Relaxed structures from a DFT study of an adlayer of EtCp on Ir(111)

They can include metastable forms and reference structures, such as a clean host or a free molecule. Learned potentials proposed many of the starting structures, and made any amorphous part.

A slab (C14H18Ir150), relaxed in rev-vdW-DF2 with the first 100 atoms held:
182
Lattice="13.643 0 0 -6.8215 11.8152 0 0 0 32.5" pbc="T T F"
Ir 1.364 0.788 6
Ir 4.093 0.788 6
Ir 6.821 0.788 6
Ir 9.55 0.788 6
Ir 12.279 0.788 6
Ir 0 3.151 6
Ir 2.729 3.151 6
Ir 5.457 3.151 6
Ir 8.186 3.151 6
Ir 10.914 3.151 6
Ir -1.364 5.514 6
Ir 1.364 5.514 6
Ir 4.093 5.514 6
Ir 6.822 5.514 6
Ir 9.55 5.514 6
Ir -2.729 7.877 6
Ir 0 7.877 6
Ir 2.729 7.877 6
Ir 5.457 7.877 6
Ir 8.186 7.877 6
Ir -4.093 10.24 6
Ir -1.364 10.24 6
Ir 1.364 10.24 6
Ir 4.093 10.24 6
Ir 6.822 10.24 6
Ir 0 0 8.228
Ir 2.729 0 8.228
Ir 5.457 0 8.228
Ir 8.186 0 8.228
Ir 10.914 0 8.228
Ir -1.364 2.363 8.228
Ir 1.364 2.363 8.228
Ir 4.093 2.363 8.228
Ir 6.822 2.363 8.228
Ir 9.55 2.363 8.228
Ir -2.729 4.726 8.228
Ir 0 4.726 8.228
Ir 2.729 4.726 8.228
Ir 5.457 4.726 8.228
Ir 8.186 4.726 8.228
Ir -4.093 7.089 8.228
Ir -1.364 7.089 8.228
Ir 1.364 7.089 8.228
Ir 4.093 7.089 8.228
Ir 6.821 7.089 8.228
Ir -5.457 9.452 8.228
Ir -2.729 9.452 8.228
Ir 0 9.452 8.228
Ir 2.729 9.452 8.228
Ir 5.457 9.452 8.228
Ir 0 1.575 10.456
Ir 2.729 1.575 10.456
Ir 5.457 1.575 10.456
Ir 8.186 1.575 10.456
Ir 10.914 1.575 10.456
Ir -1.364 3.938 10.456
Ir 1.364 3.938 10.456
Ir 4.093 3.938 10.456
Ir 6.822 3.938 10.456
Ir 9.55 3.938 10.456
Ir -2.729 6.301 10.456
Ir 0 6.301 10.456
Ir 2.729 6.301 10.456
Ir 5.457 6.301 10.456
Ir 8.186 6.301 10.456
Ir -4.093 8.665 10.456
Ir -1.364 8.665 10.456
Ir 1.364 8.665 10.456
Ir 4.093 8.665 10.456
Ir 6.821 8.665 10.456
Ir -5.457 11.027 10.456
Ir -2.729 11.027 10.456
Ir 0 11.027 10.456
Ir 2.729 11.027 10.456
Ir 5.457 11.027 10.456
Ir 1.364 0.788 12.684
Ir 4.093 0.788 12.684
Ir 6.821 0.788 12.684
Ir 9.55 0.788 12.684
Ir 12.279 0.788 12.684
Ir 0 3.151 12.684
Ir 2.729 3.151 12.684
Ir 5.457 3.151 12.684
Ir 8.186 3.151 12.684
Ir 10.914 3.151 12.684
Ir -1.364 5.514 12.684
Ir 1.364 5.514 12.684
Ir 4.093 5.514 12.684
Ir 6.822 5.514 12.684
Ir 9.55 5.514 12.684
Ir -2.729 7.877 12.684
Ir 0 7.877 12.684
Ir 2.729 7.877 12.684
Ir 5.457 7.877 12.684
Ir 8.186 7.877 12.684
Ir -4.093 10.24 12.684
Ir -1.364 10.24 12.684
Ir 1.364 10.24 12.684
Ir 4.093 10.24 12.684
Ir 6.822 10.24 12.684
Ir 5.456 0.008 14.91
Ir 8.188 0.024 14.915
Ir 10.917 0.001 14.895
Ir 1.371 2.356 14.894
Ir 4.105 2.358 14.909
Ir 6.826 2.367 14.92
Ir 9.534 2.357 14.906
Ir 12.278 2.361 14.898
Ir 0.003 4.724 14.89
Ir 2.737 4.721 14.898
Ir 5.477 4.721 14.918
Ir 8.175 4.719 14.915
Ir 10.906 4.724 14.901
Ir -4.091 7.106 14.919
Ir -1.367 7.093 14.888
Ir 1.368 7.089 14.89
Ir 4.101 7.088 14.893
Ir 6.83 7.093 14.908
Ir -2.743 9.448 14.91
Ir -5.454 9.453 14.92
Ir -0.003 9.458 14.896
Ir 2.732 9.455 14.899
Ir 5.473 9.451 14.905
Ir -6.799 11.808 14.919
Ir -4.098 11.805 14.911
Ir -0.004 1.603 17.08
Ir 2.717 1.601 17.075
Ir 10.931 1.571 17.073
Ir -1.357 3.942 17.083
Ir 1.361 3.944 17.08
Ir 4.054 3.959 17.063
Ir 9.591 3.951 17.056
Ir -2.702 6.288 17.076
Ir 0.006 6.299 17.078
Ir 2.721 6.306 17.077
Ir 5.44 6.313 17.076
Ir 8.191 6.289 17.059
Ir -1.34 8.644 17.071
Ir 1.362 8.653 17.081
Ir 4.078 8.658 17.078
Ir -2.703 11.037 17.055
Ir 0.001 10.985 17.059
Ir 2.746 11.018 17.074
Ir 5.43 11.048 17.056
Ir 5.44 1.558 17.156
Ir 6.789 8.648 17.169
Ir 8.202 1.544 17.312
Ir 6.811 3.963 17.257
Ir -4.073 8.644 17.266
Ir -5.471 11.056 17.271
C 5.95 1.876 19.199
C 7.299 8.931 19.232
C 7.337 1.305 19.349
C 8.279 2.397 19.337
C 6.122 3.359 19.261
C 7.522 3.678 19.307
C 8.7 8.376 19.253
C -3.981 9.444 19.304
C 7.508 10.422 19.272
C -4.731 10.729 19.31
H 4.39 8.734 19.502
H 2.666 11.195 19.495
H 5.336 4.011 19.646
H 0.128 11.022 19.602
H 7.933 4.591 19.739
H 8.89 7.383 19.667
H -2.986 9.354 19.741
H 6.744 11.088 19.676
H -4.314 11.636 19.75
H 5.173 1.44 19.842
H 9.277 2.342 19.773
C 7.5 0.019 20.125
H 6.312 7.232 20.087
C 6.383 8.316 20.288
C 4.985 8.904 20.422
C 2.097 11.383 20.429
H 5 9.989 20.602
H 9.476 0.322 21.006
H 2.09 10.444 20.999
H 6.954 0.171 21.078
H 4.444 8.428 21.253
H 6.904 8.419 21.263

A slab (C14H18Ir150), relaxed in rev-vdW-DF2 with the first 100 atoms held:
182
Lattice="13.643 0 0 -6.8215 11.8152 0 0 0 32.5" pbc="T T F"
Ir 1.364 0.788 6
Ir 4.093 0.788 6
Ir 6.821 0.788 6
Ir 9.55 0.788 6
Ir 12.279 0.788 6
Ir 0 3.151 6
Ir 2.729 3.151 6
Ir 5.457 3.151 6
Ir 8.186 3.151 6
Ir 10.914 3.151 6
Ir -1.364 5.514 6
Ir 1.364 5.514 6
Ir 4.093 5.514 6
Ir 6.822 5.514 6
Ir 9.55 5.514 6
Ir -2.729 7.877 6
Ir 0 7.877 6
Ir 2.729 7.877 6
Ir 5.457 7.877 6
Ir 8.186 7.877 6
Ir -4.093 10.24 6
Ir -1.364 10.24 6
Ir 1.364 10.24 6
Ir 4.093 10.24 6
Ir 6.822 10.24 6
Ir 0 0 8.228
Ir 2.729 0 8.228
Ir 5.457 0 8.228
Ir 8.186 0 8.228
Ir 10.914 0 8.228
Ir -1.364 2.363 8.228
Ir 1.364 2.363 8.228
Ir 4.093 2.363 8.228
Ir 6.822 2.363 8.228
Ir 9.55 2.363 8.228
Ir -2.729 4.726 8.228
Ir 0 4.726 8.228
Ir 2.729 4.726 8.228
Ir 5.457 4.726 8.228
Ir 8.186 4.726 8.228
Ir -4.093 7.089 8.228
Ir -1.364 7.089 8.228
Ir 1.364 7.089 8.228
Ir 4.093 7.089 8.228
Ir 6.821 7.089 8.228
Ir -5.457 9.452 8.228
Ir -2.729 9.452 8.228
Ir 0 9.452 8.228
Ir 2.729 9.452 8.228
Ir 5.457 9.452 8.228
Ir 0 1.575 10.456
Ir 2.729 1.575 10.456
Ir 5.457 1.575 10.456
Ir 8.186 1.575 10.456
Ir 10.914 1.575 10.456
Ir -1.364 3.938 10.456
Ir 1.364 3.938 10.456
Ir 4.093 3.938 10.456
Ir 6.822 3.938 10.456
Ir 9.55 3.938 10.456
Ir -2.729 6.301 10.456
Ir 0 6.301 10.456
Ir 2.729 6.301 10.456
Ir 5.457 6.301 10.456
Ir 8.186 6.301 10.456
Ir -4.093 8.665 10.456
Ir -1.364 8.665 10.456
Ir 1.364 8.665 10.456
Ir 4.093 8.665 10.456
Ir 6.821 8.665 10.456
Ir -5.457 11.027 10.456
Ir -2.729 11.027 10.456
Ir 0 11.027 10.456
Ir 2.729 11.027 10.456
Ir 5.457 11.027 10.456
Ir 1.364 0.788 12.684
Ir 4.093 0.788 12.684
Ir 6.821 0.788 12.684
Ir 9.55 0.788 12.684
Ir 12.279 0.788 12.684
Ir 0 3.151 12.684
Ir 2.729 3.151 12.684
Ir 5.457 3.151 12.684
Ir 8.186 3.151 12.684
Ir 10.914 3.151 12.684
Ir -1.364 5.514 12.684
Ir 1.364 5.514 12.684
Ir 4.093 5.514 12.684
Ir 6.822 5.514 12.684
Ir 9.55 5.514 12.684
Ir -2.729 7.877 12.684
Ir 0 7.877 12.684
Ir 2.729 7.877 12.684
Ir 5.457 7.877 12.684
Ir 8.186 7.877 12.684
Ir -4.093 10.24 12.684
Ir -1.364 10.24 12.684
Ir 1.364 10.24 12.684
Ir 4.093 10.24 12.684
Ir 6.822 10.24 12.684
Ir 0.008 0.004 14.904
Ir 2.733 0.002 14.92
Ir 8.188 0.012 14.908
Ir 10.919 0.025 14.924
Ir 1.379 2.357 14.919
Ir 4.085 2.351 14.911
Ir 6.827 2.358 14.913
Ir 9.556 2.364 14.921
Ir 12.267 2.354 14.914
Ir -0.006 4.72 14.902
Ir 2.733 4.719 14.888
Ir 5.463 4.719 14.898
Ir 8.203 4.72 14.911
Ir 10.905 4.712 14.904
Ir -4.091 7.087 14.897
Ir -1.366 7.089 14.896
Ir 1.366 7.09 14.889
Ir 4.097 7.088 14.89
Ir 6.825 7.09 14.895
Ir -5.45 9.464 14.906
Ir -2.725 9.477 14.924
Ir -0.001 9.459 14.892
Ir 2.729 9.459 14.898
Ir 5.462 9.458 14.896
Ir -1.376 11.813 14.91
Ir -0.014 1.586 17.055
Ir 5.48 1.592 17.055
Ir -1.33 3.964 17.055
Ir 1.368 3.971 17.074
Ir 4.093 3.973 17.075
Ir 6.787 3.962 17.059
Ir -2.72 6.322 17.072
Ir 0.005 6.306 17.084
Ir 2.729 6.307 17.078
Ir 5.451 6.309 17.082
Ir 8.178 6.321 17.076
Ir -4.096 8.626 17.059
Ir -1.341 8.651 17.076
Ir 1.367 8.655 17.08
Ir 4.093 8.653 17.076
Ir 6.808 8.652 17.085
Ir 0.01 11.003 17.075
Ir 2.725 10.984 17.065
Ir 5.464 11.008 17.073
Ir 8.169 1.553 17.157
Ir 9.54 3.968 17.249
Ir -5.473 11.005 17.155
Ir 10.93 1.546 17.316
Ir 2.719 1.609 17.261
Ir -2.714 10.997 17.299
C 8.685 1.875 19.199
C -4.956 11.322 19.199
C 4.195 0.036 19.322
C 2.036 0.99 19.264
C 3.436 1.316 19.305
C 11.008 2.418 19.335
C 8.845 3.36 19.256
C 10.241 3.693 19.302
C -3.565 10.757 19.327
C 10.078 1.317 19.351
H 5.415 11.223 19.485
H 8.053 4.008 19.637
H 2.887 11.033 19.626
H 1.254 1.643 19.657
H 3.841 2.232 19.736
H 10.643 4.613 19.728
H -3.972 8.67 19.661
H 7.913 1.434 19.843
H 12.005 2.376 19.776
H -5.731 10.877 19.836
H -1.631 11.784 19.767
H -2.289 9.139 19.925
C 10.256 0.038 20.135
C -3.328 9.471 20.078
C 4.862 11.418 20.427
H 12.24 0.369 20.99
H 4.87 10.486 21.009
H 9.719 0.194 21.093
C -3.621 9.639 21.576
H -4.669 9.923 21.753
H -2.978 10.416 22.017
H -3.432 8.697 22.11

A slab (C14H18Ir150), relaxed in rev-vdW-DF2 with the first 100 atoms held:
182
Lattice="13.643 0 0 -6.8215 11.8152 0 0 0 32.5" pbc="T T F"
Ir 1.364 0.788 6
Ir 4.093 0.788 6
Ir 6.821 0.788 6
Ir 9.55 0.788 6
Ir 12.279 0.788 6
Ir 0 3.151 6
Ir 2.729 3.151 6
Ir 5.457 3.151 6
Ir 8.186 3.151 6
Ir 10.914 3.151 6
Ir -1.364 5.514 6
Ir 1.364 5.514 6
Ir 4.093 5.514 6
Ir 6.822 5.514 6
Ir 9.55 5.514 6
Ir -2.729 7.877 6
Ir 0 7.877 6
Ir 2.729 7.877 6
Ir 5.457 7.877 6
Ir 8.186 7.877 6
Ir -4.093 10.24 6
Ir -1.364 10.24 6
Ir 1.364 10.24 6
Ir 4.093 10.24 6
Ir 6.822 10.24 6
Ir 0 0 8.228
Ir 2.729 0 8.228
Ir 5.457 0 8.228
Ir 8.186 0 8.228
Ir 10.914 0 8.228
Ir -1.364 2.363 8.228
Ir 1.364 2.363 8.228
Ir 4.093 2.363 8.228
Ir 6.822 2.363 8.228
Ir 9.55 2.363 8.228
Ir -2.729 4.726 8.228
Ir 0 4.726 8.228
Ir 2.729 4.726 8.228
Ir 5.457 4.726 8.228
Ir 8.186 4.726 8.228
Ir -4.093 7.089 8.228
Ir -1.364 7.089 8.228
Ir 1.364 7.089 8.228
Ir 4.093 7.089 8.228
Ir 6.821 7.089 8.228
Ir -5.457 9.452 8.228
Ir -2.729 9.452 8.228
Ir 0 9.452 8.228
Ir 2.729 9.452 8.228
Ir 5.457 9.452 8.228
Ir 0 1.575 10.456
Ir 2.729 1.575 10.456
Ir 5.457 1.575 10.456
Ir 8.186 1.575 10.456
Ir 10.914 1.575 10.456
Ir -1.364 3.938 10.456
Ir 1.364 3.938 10.456
Ir 4.093 3.938 10.456
Ir 6.822 3.938 10.456
Ir 9.55 3.938 10.456
Ir -2.729 6.301 10.456
Ir 0 6.301 10.456
Ir 2.729 6.301 10.456
Ir 5.457 6.301 10.456
Ir 8.186 6.301 10.456
Ir -4.093 8.665 10.456
Ir -1.364 8.665 10.456
Ir 1.364 8.665 10.456
Ir 4.093 8.665 10.456
Ir 6.821 8.665 10.456
Ir -5.457 11.027 10.456
Ir -2.729 11.027 10.456
Ir 0 11.027 10.456
Ir 2.729 11.027 10.456
Ir 5.457 11.027 10.456
Ir 1.364 0.788 12.684
Ir 4.093 0.788 12.684
Ir 6.821 0.788 12.684
Ir 9.55 0.788 12.684
Ir 12.279 0.788 12.684
Ir 0 3.151 12.684
Ir 2.729 3.151 12.684
Ir 5.457 3.151 12.684
Ir 8.186 3.151 12.684
Ir 10.914 3.151 12.684
Ir -1.364 5.514 12.684
Ir 1.364 5.514 12.684
Ir 4.093 5.514 12.684
Ir 6.822 5.514 12.684
Ir 9.55 5.514 12.684
Ir -2.729 7.877 12.684
Ir 0 7.877 12.684
Ir 2.729 7.877 12.684
Ir 5.457 7.877 12.684
Ir 8.186 7.877 12.684
Ir -4.093 10.24 12.684
Ir -1.364 10.24 12.684
Ir 1.364 10.24 12.684
Ir 4.093 10.24 12.684
Ir 6.822 10.24 12.684
Ir 0.007 0.004 14.904
Ir 2.733 0.002 14.92
Ir 8.188 0.012 14.907
Ir 10.919 0.026 14.924
Ir 1.378 2.358 14.918
Ir 4.084 2.35 14.911
Ir 6.826 2.358 14.913
Ir 9.556 2.364 14.921
Ir 12.267 2.354 14.914
Ir -0.006 4.72 14.9
Ir 2.733 4.719 14.888
Ir 5.463 4.719 14.898
Ir 8.202 4.72 14.911
Ir 10.905 4.712 14.904
Ir -4.091 7.087 14.896
Ir -1.366 7.09 14.897
Ir 1.365 7.09 14.889
Ir 4.097 7.088 14.89
Ir 6.825 7.09 14.895
Ir -5.451 9.464 14.906
Ir -2.728 9.478 14.925
Ir -0.002 9.459 14.892
Ir 2.729 9.459 14.897
Ir 5.462 9.459 14.895
Ir -1.377 11.813 14.91
Ir -0.014 1.586 17.054
Ir 5.479 1.591 17.055
Ir -1.33 3.964 17.055
Ir 1.368 3.971 17.074
Ir 4.093 3.973 17.075
Ir 6.787 3.962 17.059
Ir -2.722 6.321 17.072
Ir 0.006 6.305 17.083
Ir 2.729 6.307 17.078
Ir 5.451 6.309 17.082
Ir 8.178 6.321 17.076
Ir -4.095 8.627 17.061
Ir -1.342 8.652 17.077
Ir 1.37 8.655 17.079
Ir 4.093 8.653 17.076
Ir 6.808 8.652 17.084
Ir 0.011 11.006 17.074
Ir 2.724 10.984 17.065
Ir 5.464 11.008 17.073
Ir 8.169 1.554 17.156
Ir 9.54 3.969 17.249
Ir -5.472 11.005 17.154
Ir 10.929 1.547 17.317
Ir 2.72 1.607 17.257
Ir -2.712 10.996 17.317
C 8.682 1.876 19.198
C -4.966 11.326 19.197
C 4.183 0.043 19.337
C 2.023 0.995 19.257
C 3.422 1.322 19.305
C 11.005 2.421 19.335
C 8.841 3.361 19.255
C 10.237 3.695 19.302
C -3.575 10.762 19.349
C 10.076 1.319 19.35
H -1.42 8.832 19.508
H 5.408 11.217 19.483
H 1.237 1.647 19.645
H 8.048 4.009 19.634
H -3.96 8.666 19.619
H 2.882 11.036 19.628
H 3.824 2.24 19.736
H 10.638 4.616 19.728
H 7.91 1.434 19.842
H 12.001 2.38 19.777
H -5.74 10.884 19.837
H -1.643 11.806 19.779
C 10.253 0.041 20.136
C -3.409 9.482 20.133
C -1.987 9.039 20.438
C 4.859 11.419 20.425
H 12.241 0.371 20.983
H -1.989 8.111 21.028
H -1.428 9.802 21.001
H 4.867 10.489 21.011
H 9.719 0.198 21.095
H -3.953 9.64 21.086

A slab (C14H18Ir150), relaxed in rev-vdW-DF2 with the first 100 atoms held:
182
Lattice="13.643 0 0 -6.8215 11.8152 0 0 0 32.5" pbc="T T F"
Ir 1.364 0.788 6
Ir 4.093 0.788 6
Ir 6.821 0.788 6
Ir 9.55 0.788 6
Ir 12.279 0.788 6
Ir 0 3.151 6
Ir 2.729 3.151 6
Ir 5.457 3.151 6
Ir 8.186 3.151 6
Ir 10.914 3.151 6
Ir -1.364 5.514 6
Ir 1.364 5.514 6
Ir 4.093 5.514 6
Ir 6.822 5.514 6
Ir 9.55 5.514 6
Ir -2.729 7.877 6
Ir 0 7.877 6
Ir 2.729 7.877 6
Ir 5.457 7.877 6
Ir 8.186 7.877 6
Ir -4.093 10.24 6
Ir -1.364 10.24 6
Ir 1.364 10.24 6
Ir 4.093 10.24 6
Ir 6.822 10.24 6
Ir 0 0 8.228
Ir 2.729 0 8.228
Ir 5.457 0 8.228
Ir 8.186 0 8.228
Ir 10.914 0 8.228
Ir -1.364 2.363 8.228
Ir 1.364 2.363 8.228
Ir 4.093 2.363 8.228
Ir 6.822 2.363 8.228
Ir 9.55 2.363 8.228
Ir -2.729 4.726 8.228
Ir 0 4.726 8.228
Ir 2.729 4.726 8.228
Ir 5.457 4.726 8.228
Ir 8.186 4.726 8.228
Ir -4.093 7.089 8.228
Ir -1.364 7.089 8.228
Ir 1.364 7.089 8.228
Ir 4.093 7.089 8.228
Ir 6.821 7.089 8.228
Ir -5.457 9.452 8.228
Ir -2.729 9.452 8.228
Ir 0 9.452 8.228
Ir 2.729 9.452 8.228
Ir 5.457 9.452 8.228
Ir 0 1.575 10.456
Ir 2.729 1.575 10.456
Ir 5.457 1.575 10.456
Ir 8.186 1.575 10.456
Ir 10.914 1.575 10.456
Ir -1.364 3.938 10.456
Ir 1.364 3.938 10.456
Ir 4.093 3.938 10.456
Ir 6.822 3.938 10.456
Ir 9.55 3.938 10.456
Ir -2.729 6.301 10.456
Ir 0 6.301 10.456
Ir 2.729 6.301 10.456
Ir 5.457 6.301 10.456
Ir 8.186 6.301 10.456
Ir -4.093 8.665 10.456
Ir -1.364 8.665 10.456
Ir 1.364 8.665 10.456
Ir 4.093 8.665 10.456
Ir 6.821 8.665 10.456
Ir -5.457 11.027 10.456
Ir -2.729 11.027 10.456
Ir 0 11.027 10.456
Ir 2.729 11.027 10.456
Ir 5.457 11.027 10.456
Ir 1.364 0.788 12.684
Ir 4.093 0.788 12.684
Ir 6.821 0.788 12.684
Ir 9.55 0.788 12.684
Ir 12.279 0.788 12.684
Ir 0 3.151 12.684
Ir 2.729 3.151 12.684
Ir 5.457 3.151 12.684
Ir 8.186 3.151 12.684
Ir 10.914 3.151 12.684
Ir -1.364 5.514 12.684
Ir 1.364 5.514 12.684
Ir 4.093 5.514 12.684
Ir 6.822 5.514 12.684
Ir 9.55 5.514 12.684
Ir -2.729 7.877 12.684
Ir 0 7.877 12.684
Ir 2.729 7.877 12.684
Ir 5.457 7.877 12.684
Ir 8.186 7.877 12.684
Ir -4.093 10.24 12.684
Ir -1.364 10.24 12.684
Ir 1.364 10.24 12.684
Ir 4.093 10.24 12.684
Ir 6.822 10.24 12.684
Ir 0.003 0.003 14.898
Ir 5.462 0.001 14.922
Ir 10.911 0.005 14.896
Ir -1.363 2.387 14.916
Ir 1.366 2.364 14.894
Ir 4.117 2.352 14.923
Ir 6.815 2.352 14.909
Ir 9.549 2.371 14.911
Ir -2.724 4.73 14.92
Ir -0.017 4.72 14.904
Ir 2.729 4.723 14.899
Ir 5.465 4.719 14.893
Ir 8.198 4.721 14.91
Ir -4.074 7.085 14.919
Ir -1.376 7.083 14.915
Ir 1.356 7.087 14.9
Ir 4.096 7.087 14.89
Ir 6.831 7.085 14.898
Ir -5.448 9.451 14.892
Ir -2.72 9.453 14.905
Ir 0.002 9.467 14.917
Ir 2.726 9.456 14.887
Ir 5.461 9.452 14.891
Ir -4.078 11.811 14.905
Ir 1.348 11.812 14.912
Ir 10.914 1.534 17.059
Ir 0.015 1.564 17.075
Ir 2.7 1.589 17.055
Ir 8.207 1.586 17.056
Ir 1.379 3.935 17.069
Ir 4.092 3.967 17.078
Ir 6.812 3.962 17.076
Ir 0.043 6.313 17.055
Ir 2.736 6.307 17.082
Ir 5.455 6.31 17.079
Ir 8.148 6.323 17.063
Ir -4.111 8.68 17.078
Ir -1.359 8.652 17.057
Ir 1.392 8.652 17.074
Ir 4.099 8.663 17.078
Ir 6.816 8.671 17.077
Ir -5.471 11.021 17.08
Ir 2.754 11.007 17.07
Ir 5.457 11.016 17.081
Ir 9.534 3.921 17.158
Ir -2.755 11.021 17.156
Ir 5.438 1.608 17.313
Ir -1.347 3.907 17.312
Ir -2.74 6.327 17.256
Ir 0.023 11.009 17.263
C 10.051 4.235 19.2
C -2.22 11.299 19.198
C 4.795 0.972 19.348
C 6.21 1.248 19.338
C 11.443 3.672 19.35
C -1.265 4.769 19.334
C 10.216 5.72 19.26
C -2.028 6.046 19.305
C -0.846 10.713 19.263
C 0.127 11.77 19.308
H -0.037 1.761 19.498
H 4.205 3.8 19.511
H 11.074 1.571 19.618
H 2.783 1.683 19.587
H 9.427 6.369 19.645
H -1.623 6.962 19.737
H -0.665 9.711 19.655
H 1.125 11.669 19.737
H 6.654 2.141 19.781
H 9.277 3.797 19.845
H -0.266 4.72 19.768
H -2.989 10.842 19.835
C 3.756 1.751 20.119
C 11.618 2.392 20.133
C -0.6 1.956 20.433
C 4.075 3.203 20.436
H 13.048 1.024 21.015
H -0.045 2.722 20.998
H 5 3.304 21.024
H 3.254 3.664 21.005
H 3.604 1.195 21.066
H 11.075 2.546 21.088

A slab (C28H36Ir150), relaxed in rev-vdW-DF2 with the first 100 atoms held:
214
Lattice="13.643 0 0 -6.8215 11.8152 0 0 0 32.5" pbc="T T F"
Ir 1.364 0.788 6
Ir 4.093 0.788 6
Ir 6.821 0.788 6
Ir 9.55 0.788 6
Ir 12.279 0.788 6
Ir 0 3.151 6
Ir 2.729 3.151 6
Ir 5.457 3.151 6
Ir 8.186 3.151 6
Ir 10.914 3.151 6
Ir -1.364 5.514 6
Ir 1.364 5.514 6
Ir 4.093 5.514 6
Ir 6.822 5.514 6
Ir 9.55 5.514 6
Ir -2.729 7.877 6
Ir 0 7.877 6
Ir 2.729 7.877 6
Ir 5.457 7.877 6
Ir 8.186 7.877 6
Ir -4.093 10.24 6
Ir -1.364 10.24 6
Ir 1.364 10.24 6
Ir 4.093 10.24 6
Ir 6.822 10.24 6
Ir 0 0 8.228
Ir 2.729 0 8.228
Ir 5.457 0 8.228
Ir 8.186 0 8.228
Ir 10.914 0 8.228
Ir -1.364 2.363 8.228
Ir 1.364 2.363 8.228
Ir 4.093 2.363 8.228
Ir 6.822 2.363 8.228
Ir 9.55 2.363 8.228
Ir -2.729 4.726 8.228
Ir 0 4.726 8.228
Ir 2.729 4.726 8.228
Ir 5.457 4.726 8.228
Ir 8.186 4.726 8.228
Ir -4.093 7.089 8.228
Ir -1.364 7.089 8.228
Ir 1.364 7.089 8.228
Ir 4.093 7.089 8.228
Ir 6.821 7.089 8.228
Ir -5.457 9.452 8.228
Ir -2.729 9.452 8.228
Ir 0 9.452 8.228
Ir 2.729 9.452 8.228
Ir 5.457 9.452 8.228
Ir 0 1.575 10.456
Ir 2.729 1.575 10.456
Ir 5.457 1.575 10.456
Ir 8.186 1.575 10.456
Ir 10.914 1.575 10.456
Ir -1.364 3.938 10.456
Ir 1.364 3.938 10.456
Ir 4.093 3.938 10.456
Ir 6.822 3.938 10.456
Ir 9.55 3.938 10.456
Ir -2.729 6.301 10.456
Ir 0 6.301 10.456
Ir 2.729 6.301 10.456
Ir 5.457 6.301 10.456
Ir 8.186 6.301 10.456
Ir -4.093 8.665 10.456
Ir -1.364 8.665 10.456
Ir 1.364 8.665 10.456
Ir 4.093 8.665 10.456
Ir 6.821 8.665 10.456
Ir -5.457 11.027 10.456
Ir -2.729 11.027 10.456
Ir 0 11.027 10.456
Ir 2.729 11.027 10.456
Ir 5.457 11.027 10.456
Ir 1.364 0.788 12.684
Ir 4.093 0.788 12.684
Ir 6.821 0.788 12.684
Ir 9.55 0.788 12.684
Ir 12.279 0.788 12.684
Ir 0 3.151 12.684
Ir 2.729 3.151 12.684
Ir 5.457 3.151 12.684
Ir 8.186 3.151 12.684
Ir 10.914 3.151 12.684
Ir -1.364 5.514 12.684
Ir 1.364 5.514 12.684
Ir 4.093 5.514 12.684
Ir 6.822 5.514 12.684
Ir 9.55 5.514 12.684
Ir -2.729 7.877 12.684
Ir 0 7.877 12.684
Ir 2.729 7.877 12.684
Ir 5.457 7.877 12.684
Ir 8.186 7.877 12.684
Ir -4.093 10.24 12.684
Ir -1.364 10.24 12.684
Ir 1.364 10.24 12.684
Ir 4.093 10.24 12.684
Ir 6.822 10.24 12.684
Ir 2.737 0.006 14.908
Ir 5.444 0.003 14.911
Ir 10.91 -0.001 14.905
Ir 9.564 2.349 14.904
Ir 1.378 2.358 14.92
Ir 4.093 2.351 14.907
Ir 6.819 2.361 14.899
Ir 12.266 2.356 14.901
Ir -2.728 4.725 14.873
Ir 0.003 4.742 14.899
Ir 2.729 4.746 14.901
Ir 5.454 4.735 14.895
Ir 8.185 4.743 14.907
Ir -1.353 7.079 14.907
Ir 1.367 7.086 14.907
Ir 4.088 7.082 14.925
Ir 6.822 7.092 14.909
Ir 9.531 7.084 14.9
Ir 0.009 9.447 14.893
Ir 8.168 9.44 14.901
Ir -2.729 9.474 14.925
Ir 2.724 9.455 14.926
Ir 5.464 9.454 14.927
Ir 1.386 11.799 14.906
Ir 6.816 11.806 14.891
Ir 0.001 1.599 17.039
Ir 8.158 1.587 17.036
Ir 1.354 3.922 17.04
Ir 6.825 3.903 17.047
Ir -4.075 8.663 17.039
Ir -1.392 8.661 17.044
Ir 4.092 8.664 17.028
Ir -5.485 11.021 17.046
Ir 0.01 11.013 17.046
Ir 5.477 1.581 17.145
Ir -1.391 3.949 17.057
Ir 4.104 3.954 17.052
Ir 9.562 3.951 17.054
Ir -2.732 6.276 17.053
Ir 5.454 6.274 17.131
Ir 1.339 8.671 17.139
Ir 5.474 11.045 17.133
Ir 2.688 1.602 17.265
Ir 10.912 1.626 17.301
Ir -0.052 6.284 17.306
Ir 2.727 6.283 17.286
Ir 8.217 6.269 17.305
Ir 6.826 8.671 17.282
Ir -2.728 10.989 17.306
Ir 2.708 11.036 17.293
C 4.945 1.283 19.189
C 5.945 6.543 19.184
C 1.327 8.1 19.189
C 4.995 11.332 19.185
C 9.479 0.043 19.323
C 2.587 0.845 19.3
C 11.635 0.998 19.275
C 3.579 1.886 19.255
C 2.07 5.821 19.319
C 7.325 5.976 19.28
C 0.146 7.185 19.283
C 2.514 7.189 19.267
C 6.141 8.026 19.261
C 7.548 8.324 19.318
C 3.605 10.776 19.271
C -3.514 11.358 19.315
C -2.095 11.614 19.318
C 10.234 1.337 19.358
C 0.572 5.809 19.36
C 8.306 7.032 19.361
H -0.127 10.794 19.581
H 1.599 0.957 19.749
H 12.422 1.643 19.675
H 3.42 2.891 19.651
H 7.497 4.975 19.686
H -0.806 7.526 19.697
H 3.461 7.522 19.692
H 5.381 8.682 19.686
H 3.409 9.795 19.705
H 5.717 1.734 19.827
H 8.667 2.722 19.838
H 2.646 5.016 19.781
H 5.182 6.093 19.833
H -3.357 7.717 19.829
H 1.323 8.98 19.847
H 7.951 9.226 19.784
H -3.947 10.472 19.784
H 5.763 10.889 19.834
H 1.674 11.785 19.792
H 10.295 3.403 19.925
H 0.2 3.755 19.855
H -1.233 4.787 19.896
H 10.08 5.966 19.916
H -1.443 9.689 19.963
C -1.123 10.739 20.066
C 9.701 2.503 20.158
C -0.161 4.755 20.155
C 9.588 6.925 20.154
C -1.011 11.122 21.547
H 6.189 0.332 21.672
C 9.741 2.218 21.666
C 0.024 4.957 21.666
C 9.332 7.028 21.664
H 9.135 1.336 21.925
H 8.859 7.987 21.928
H 10.771 2.028 22.006
H 1.087 4.912 21.95
H -0.368 5.936 21.983
H 8.666 6.221 22.007
H -1.992 11.063 22.044
H -0.323 10.442 22.071
H 9.348 3.075 22.235
H -0.51 4.178 22.231
H -3.367 6.952 22.225
